Relaxed structures: F-43m GaSb(110) on Fd-3m La2Zr2O7(110)

3 cells of GaSb(110) on 1 of La2Zr2O7(110), with [1-1-2] along [1-10]; the film is strained by +1.9% and +1.9% in the plane and −0.9% along its normal. The learned potential PET-MAD placed the film on the substrate, for up to three pairs of terminations. DFT then relaxed up to 6 Å on each side of the interface, with the rest of the substrate held and the rest of the film rigid, and the same atoms of each slab alone.

The strained slab of F-43m GaSb(110) alone (33 Ga and 33 Sb atoms), relaxed in r2SCAN+rVV10:
66
Lattice="7.6252 0 0 0 10.7837 0 0 0 35.84" pbc="T T F"
Sb 6.498 3.32 7.004
Sb 3.957 6.914 7.003
Sb 1.413 10.508 7.005
Ga 6.729 0.788 7.751
Ga 4.188 4.382 7.751
Ga 1.646 7.975 7.75
Ga 2.523 0.518 9.301
Ga 7.607 4.112 9.301
Ga 5.065 7.707 9.301
Sb 2.506 3.2 9.386
Sb 7.589 6.795 9.385
Sb 5.047 10.389 9.386
Ga 6.368 0.541 11.513
Sb 6.359 3.228 11.488
Ga 3.827 4.136 11.513
Sb 3.817 6.823 11.488
Ga 1.285 7.73 11.513
Sb 1.275 10.417 11.488
Ga 2.546 0.541 13.64
Sb 2.527 3.225 13.64
Ga 0.005 4.136 13.64
Sb 7.611 6.819 13.64
Ga 5.088 7.73 13.64
Sb 5.069 10.414 13.64
Ga 6.359 0.541 15.781
Sb 6.34 3.225 15.781
Ga 3.817 4.136 15.781
Sb 3.798 6.819 15.781
Ga 1.275 7.73 15.781
Sb 1.256 10.414 15.781
Ga 2.546 0.541 17.921
Sb 2.527 3.225 17.921
Ga 0.005 4.136 17.921
Sb 7.611 6.819 17.921
Ga 5.088 7.73 17.921
Sb 5.069 10.414 17.921
Ga 6.359 0.541 20.061
Sb 6.34 3.225 20.061
Ga 3.817 4.136 20.061
Sb 3.798 6.819 20.061
Ga 1.275 7.73 20.061
Sb 1.256 10.414 20.061
Ga 2.546 0.541 22.201
Sb 2.527 3.225 22.201
Ga 0.005 4.136 22.201
Sb 7.611 6.819 22.201
Ga 5.088 7.73 22.201
Sb 5.069 10.414 22.201
Ga 6.368 0.545 24.333
Ga 3.826 4.14 24.333
Ga 1.284 7.735 24.333
Sb 6.356 3.234 24.354
Sb 3.814 6.828 24.354
Sb 1.272 10.423 24.354
Sb 2.509 3.209 26.462
Sb 7.592 6.804 26.462
Sb 5.051 10.398 26.462
Ga 2.526 0.525 26.558
Ga 7.61 4.119 26.558
Ga 5.068 7.714 26.558
Ga 6.721 0.811 28.099
Ga 4.179 4.405 28.099
Ga 1.637 8 28.099
Sb 6.49 3.342 28.855
Sb 3.949 6.936 28.855
Sb 1.407 10.531 28.855
